Relaxed point defects in HgCd2F6 (P3112)

Each is one defect in a periodic cell, named by the atoms that it adds and removes. Nearby atoms may have rearranged, and its site needn't be the most stable one. Unless it was free, the lattice is the bulk crystal's, which may come from another functional.

One interstitial H atom (Cd18F54HHg9, charge +1), loosely relaxed in r2SCAN+rVV10:
82
Lattice="-9.9531 -5.7464 0 0 -11.4928 0 -6.6354 0 9.3843" pbc="T T T"
Hg -7.73 -12.133 0.026
Cd -4.371 -10.215 0.01
Cd -7.745 -8.273 0.007
Hg -4.403 -6.373 0.012
F -8.854 -6.326 0.715
F -8.844 -14.07 0.81
F -5.417 -12.142 0.756
F -2.137 -10.219 0.774
F -8.889 -10.138 0.794
F -5.538 -8.335 0.802
F -2.142 -6.37 0.759
F -5.524 -4.415 0.802
F -2.151 -2.478 0.89
H -1.706 -1.661 1.504
F -11.201 -6.608 2.174
F -11.035 -14.091 2.328
F -4.353 -10.212 2.319
F -7.761 -8.295 2.32
F -7.709 -4.446 2.328
F -7.766 -12.116 2.363
F -11.088 -10.148 2.358
F -4.443 -6.377 2.357
F -4.324 -2.623 2.359
Cd -8.843 -14.064 3.106
Hg -12.148 -12.167 3.129
Hg -5.483 -12.151 3.116
Cd -8.873 -10.196 3.114
Cd -2.227 -10.214 3.122
Cd -5.508 -8.291 3.092
Hg -8.815 -6.404 3.121
Cd -5.545 -4.479 3.131
Cd -12.237 -8.457 3.424
F -6.641 -10.159 3.799
F -10.017 -4.555 3.768
F -9.907 -12.13 3.898
F -3.332 -8.351 3.913
F -6.574 -6.398 3.917
F -6.635 -2.584 3.894
F -10.028 -8.296 3.953
F -3.389 -4.541 3.997
F -3.177 -0.678 3.951
F -8.852 -14.08 5.397
F -8.89 -10.183 5.42
F -5.481 -8.249 5.426
F -12.166 -15.961 5.458
F -12.137 -12.184 5.509
F -5.447 -12.165 5.456
F -8.823 -6.406 5.497
F -5.573 -4.48 5.474
F -12.154 -8.308 5.653
Hg -6.594 -10.161 6.138
Cd -9.961 -12.143 6.208
Cd -6.622 -2.588 6.206
Cd -13.249 -14.065 6.251
Cd -9.922 -8.312 6.298
Cd -13.254 -6.369 6.296
Cd -6.628 -6.386 6.25
Hg -9.94 -4.467 6.258
Hg -13.288 -10.258 6.365
F -7.737 -12.153 6.773
F -14.305 -15.959 7.03
F -14.397 -12.194 7.039
F -7.749 -8.253 7.031
F -11.05 -14.02 7.053
F -10.983 -10.258 7.095
F -14.428 -8.268 7.092
F -11.043 -6.393 7.052
F -7.695 -4.463 7.055
F -6.514 -10.03 8.513
F -13.229 -14.065 8.586
F -9.875 -12.168 8.573
F -9.904 -8.343 8.62
F -13.294 -6.375 8.613
F -6.644 -6.374 8.586
F -6.682 -2.521 8.572
F -13.241 -10.185 8.694
F -9.867 -4.348 8.707
Hg -7.621 -11.934 9.054
Cd -14.319 -15.925 9.38
Cd -11.06 -14.034 9.376
Cd -7.714 -8.26 9.383
Cd -7.695 -4.474 9.376

One interstitial H atom (Cd18F54HHg9, charge -1), loosely relaxed in r2SCAN+rVV10:
82
Lattice="-9.9531 -5.7464 0 0 -11.4928 0 -6.6354 0 9.3843" pbc="T T T"
Cd -4.449 -14.047 0.011
Hg -7.757 -12.134 0.035
Cd -4.442 -10.17 0
Cd -1.09 -4.471 0.007
F -8.793 -6.39 0.722
F -2.167 -6.38 0.749
F -8.87 -14.077 0.824
F -2.254 -10.151 0.778
F -5.543 -8.296 0.782
F -5.563 -4.43 0.8
F -5.569 -12.123 0.861
F -8.838 -10.221 0.872
F -2.388 -2.851 0.937
F -11.054 -14.062 2.331
F -4.416 -10.135 2.323
F -7.699 -8.32 2.326
F -11.101 -6.355 2.29
F -7.724 -4.438 2.332
F -7.821 -12.155 2.441
F -11.003 -10.244 2.385
F -4.47 -6.378 2.37
F -4.489 -2.575 2.381
Hg -12.161 -12.128 3.137
Cd -2.236 -10.2 3.093
Cd -5.53 -8.282 3.127
Hg -8.847 -6.387 3.079
Cd -5.551 -4.46 3.137
Cd -2.227 -2.553 3.123
Cd -8.866 -14.056 3.157
Hg -5.545 -12.127 3.164
Cd -8.854 -10.213 3.155
F -10.001 -4.453 3.839
F -6.653 -10.156 3.882
F -9.988 -8.291 3.852
F -3.341 -8.31 3.927
F -6.59 -6.378 3.93
F -3.352 -4.438 3.878
F -3.252 -0.62 3.863
F -9.939 -12.158 3.98
F -6.691 -2.622 3.97
F -12.233 -15.96 5.42
F -8.941 -10.123 5.421
F -12.14 -8.246 5.401
F -8.88 -14.093 5.462
F -12.164 -12.156 5.527
F -5.406 -12.174 5.461
F -5.511 -8.267 5.463
F -8.822 -6.434 5.452
F -5.555 -4.476 5.477
Cd -9.956 -8.278 6.221
Cd -13.245 -6.372 6.226
Hg -9.969 -4.484 6.228
Cd -13.27 -14.052 6.268
Cd -9.974 -12.122 6.268
Hg -13.269 -10.2 6.26
Hg -6.622 -10.174 6.256
Cd -6.636 -6.378 6.262
Cd -6.628 -2.578 6.26
F -7.724 -12.102 6.509
F -11.113 -14.074 7.024
F -14.409 -12.177 7.027
F -11.046 -10.123 6.999
F -14.312 -8.253 7.009
F -11.08 -6.423 6.973
F -7.732 -4.523 7.025
F -14.327 -15.945 7.054
F -7.758 -8.236 7.054
H -8.42 -1.739 8.224
F -10.411 -12.084 8.489
F -6.411 -2.863 8.493
F -13.264 -14.073 8.61
F -13.253 -10.18 8.644
F -6.61 -10.15 8.637
F -9.937 -8.306 8.577
F -13.285 -6.366 8.571
F -6.661 -6.383 8.609
F -9.962 -4.465 8.588
Hg -7.831 -12.191 9.339
Cd -14.383 -15.958 9.381
Cd -14.352 -8.297 9.379
Cd -7.742 -8.299 9.382
Hg -11.059 -6.366 9.373

One interstitial H atom (Cd18F54HHg9, charge +1), loosely relaxed in HSE06:
82
Lattice="-9.9531 -5.7464 0 0 -11.4928 0 -6.6354 0 9.3843" pbc="T T T"
Hg -7.733 -12.132 0.025
Cd -4.372 -10.217 0.004
Cd -7.748 -8.275 0.003
Hg -4.405 -6.374 0.014
F -8.863 -6.326 0.725
F -8.843 -14.066 0.808
F -5.42 -12.146 0.757
F -2.134 -10.222 0.771
F -8.892 -10.141 0.797
F -5.537 -8.334 0.807
F -2.147 -6.371 0.761
F -5.523 -4.421 0.8
F -2.155 -2.476 0.885
H -1.712 -1.677 1.513
F -11.21 -6.613 2.174
F -11.035 -14.085 2.329
F -4.353 -10.218 2.319
F -7.766 -8.29 2.321
F -7.709 -4.447 2.329
F -7.76 -12.116 2.356
F -11.092 -10.146 2.358
F -4.437 -6.381 2.353
F -4.321 -2.621 2.36
Cd -8.841 -14.061 3.104
Hg -12.147 -12.166 3.128
Hg -5.483 -12.152 3.113
Cd -8.87 -10.198 3.117
Cd -2.23 -10.208 3.124
Cd -5.509 -8.291 3.101
Hg -8.806 -6.402 3.126
Cd -5.541 -4.483 3.13
Cd -12.239 -8.46 3.43
F -6.635 -10.162 3.809
F -10.019 -4.564 3.76
F -9.912 -12.128 3.895
F -3.329 -8.346 3.912
F -6.579 -6.396 3.916
F -6.628 -2.583 3.891
F -10.03 -8.287 3.952
F -3.379 -4.535 3.995
F -3.178 -0.679 3.951
F -8.851 -14.085 5.393
F -5.449 -12.159 5.446
F -8.885 -10.178 5.42
F -5.485 -8.255 5.435
F -12.158 -15.961 5.459
F -12.134 -12.183 5.506
F -8.826 -6.398 5.494
F -5.572 -4.475 5.473
F -12.153 -8.308 5.649
Hg -6.591 -10.157 6.138
Cd -13.247 -14.064 6.25
Cd -9.962 -12.143 6.206
Cd -6.629 -6.381 6.25
Cd -6.619 -2.587 6.208
Cd -9.918 -8.308 6.302
Cd -13.256 -6.366 6.299
Hg -9.939 -4.467 6.256
Hg -13.288 -10.259 6.36
F -7.734 -12.146 6.786
F -14.304 -15.959 7.029
F -14.393 -12.185 7.04
F -7.747 -8.252 7.029
F -11.044 -14.025 7.051
F -10.986 -10.259 7.09
F -14.426 -8.273 7.089
F -11.04 -6.384 7.061
F -7.703 -4.46 7.051
F -6.522 -10.045 8.511
F -13.235 -14.063 8.587
F -9.867 -12.172 8.575
F -9.907 -8.339 8.623
F -13.293 -6.377 8.618
F -6.641 -6.375 8.587
F -6.689 -2.517 8.576
F -13.247 -10.191 8.685
F -9.867 -4.35 8.709
Hg -7.618 -11.936 9.056
Cd -14.32 -15.928 9.381
Cd -11.069 -14.037 9.372
Cd -7.714 -8.259 9.381
Cd -7.693 -4.481 9.37

One interstitial H atom (Cd18F54HHg9, atomic moments summing to 0.6 μB), relaxed in HSE06:
82
Lattice="-9.9531 -5.7464 0 0 -11.4928 0 -6.6354 0 9.3843" pbc="T T T"
Hg -7.728 -12.132 0.032
Cd -4.372 -10.215 0.006
Cd -7.744 -8.278 0.005
Cd -1.079 -8.255 -0.001
Hg -4.402 -6.373 0.012
Cd -7.68 -4.436 -0.001
F -8.848 -6.331 0.724
F -8.838 -14.057 0.82
F -5.418 -12.147 0.76
F -2.143 -10.203 0.77
F -8.89 -10.146 0.802
F -5.532 -8.331 0.805
F -2.146 -6.368 0.755
F -5.518 -4.422 0.796
F -2.158 -2.474 0.864
H -1.717 -1.659 1.485
F -11.228 -6.61 2.161
F -11.037 -14.075 2.332
F -4.356 -10.213 2.32
F -7.757 -8.298 2.321
F -7.699 -4.443 2.327
F -7.762 -12.115 2.376
F -11.091 -10.141 2.351
F -4.439 -6.378 2.359
F -4.317 -2.625 2.356
Cd -8.841 -14.062 3.107
Hg -12.149 -12.161 3.126
Hg -5.486 -12.151 3.119
Cd -8.868 -10.197 3.119
Cd -2.23 -10.208 3.117
Cd -5.509 -8.292 3.099
Hg -8.808 -6.403 3.116
Cd -5.538 -4.482 3.129
Cd -12.238 -8.457 3.424
F -10.022 -4.566 3.744
F -6.636 -10.157 3.816
F -9.914 -12.122 3.9
F -10.028 -8.289 3.94
F -3.333 -8.347 3.913
F -6.577 -6.399 3.916
F -6.625 -2.588 3.897
F -3.183 -0.678 3.947
F -3.379 -4.538 3.995
F -12.162 -15.959 5.449
F -8.861 -14.099 5.383
F -8.897 -10.172 5.422
F -5.483 -8.252 5.439
F -12.14 -12.185 5.509
F -5.444 -12.165 5.46
F -8.821 -6.404 5.49
F -5.568 -4.482 5.471
F -12.148 -8.304 5.644
Hg -6.591 -10.164 6.146
Cd -9.968 -12.145 6.207
Hg -9.94 -4.47 6.25
Cd -6.616 -2.594 6.207
Cd -13.249 -14.065 6.253
Cd -9.92 -8.305 6.297
Cd -13.252 -6.369 6.295
Cd -6.626 -6.386 6.252
Hg -13.285 -10.26 6.364
F -7.747 -12.167 6.75
F -14.292 -15.962 7.032
F -14.394 -12.19 7.041
F -7.75 -8.253 7.032
F -11.041 -6.383 7.047
F -7.696 -4.465 7.049
F -11.048 -14.026 7.052
F -10.991 -10.254 7.088
F -14.416 -8.28 7.086
F -6.5 -10.013 8.518
F -13.233 -14.065 8.591
F -9.881 -12.16 8.57
F -9.912 -8.335 8.614
F -13.289 -6.382 8.615
F -6.639 -6.375 8.588
F -6.67 -2.531 8.568
F -13.244 -10.189 8.697
F -9.864 -4.349 8.701
Hg -7.607 -11.921 9.028
Cd -11.063 -14.034 9.371
Cd -7.692 -4.476 9.369

One interstitial H atom (Cd18F54HHg9, charge -1), loosely relaxed in HSE06:
82
Lattice="-9.9531 -5.7464 0 0 -11.4928 0 -6.6354 0 9.3843" pbc="T T T"
Cd -4.445 -14.043 0.011
Hg -7.759 -12.134 0.037
Cd -4.446 -10.169 0
Cd -1.092 -4.468 0.008
F -8.791 -6.391 0.728
F -8.87 -14.073 0.824
F -2.256 -10.154 0.775
F -5.539 -8.293 0.782
F -2.173 -6.382 0.753
F -5.562 -4.434 0.797
F -5.583 -12.122 0.87
F -8.833 -10.233 0.879
F -2.393 -2.861 0.951
F -11.058 -14.06 2.333
F -4.418 -10.14 2.326
F -7.699 -8.316 2.329
F -11.095 -6.357 2.282
F -7.727 -4.443 2.333
F -7.816 -12.157 2.443
F -11.003 -10.254 2.391
F -4.464 -6.378 2.367
F -4.497 -2.571 2.386
Hg -12.16 -12.129 3.139
Cd -2.233 -10.203 3.089
Cd -5.528 -8.282 3.128
Hg -8.849 -6.387 3.076
Cd -5.551 -4.459 3.137
Cd -2.228 -2.555 3.126
Cd -8.867 -14.056 3.158
Hg -5.546 -12.128 3.165
Cd -8.854 -10.215 3.158
F -9.986 -8.284 3.848
F -9.999 -4.46 3.842
F -6.648 -10.159 3.885
F -3.337 -8.307 3.927
F -6.595 -6.377 3.928
F -3.351 -4.445 3.883
F -3.253 -0.62 3.858
F -9.944 -12.161 3.983
F -6.69 -2.618 3.971
F -12.226 -15.961 5.42
F -8.941 -10.111 5.418
F -12.141 -8.247 5.4
F -8.826 -6.428 5.445
F -8.885 -14.1 5.46
F -12.164 -12.151 5.524
F -5.397 -12.166 5.451
F -5.513 -8.268 5.465
F -5.553 -4.471 5.477
Cd -9.958 -8.275 6.221
Cd -13.243 -6.371 6.226
Hg -9.968 -4.481 6.23
Cd -13.268 -14.049 6.268
Cd -9.966 -12.122 6.275
Hg -13.268 -10.2 6.258
Hg -6.621 -10.169 6.253
Cd -6.637 -6.374 6.261
Cd -6.631 -2.568 6.267
F -7.714 -12.084 6.482
F -11.114 -14.08 7.023
F -14.407 -12.169 7.03
F -11.055 -10.117 6.994
F -14.302 -8.256 7.002
F -11.078 -6.417 6.977
F -7.739 -4.525 7.022
F -14.329 -15.941 7.053
F -7.755 -8.236 7.051
H -8.427 -1.765 8.229
F -10.427 -12.075 8.489
F -6.391 -2.883 8.491
F -13.267 -14.068 8.614
F -13.258 -10.185 8.641
F -6.61 -10.146 8.63
F -9.942 -8.299 8.577
F -13.279 -6.366 8.573
F -6.659 -6.383 8.611
F -9.967 -4.475 8.585
Hg -7.826 -12.195 9.333
Cd -14.385 -15.959 9.381
Cd -14.348 -8.299 9.38
Cd -7.745 -8.3 9.382
Hg -11.059 -6.366 9.375
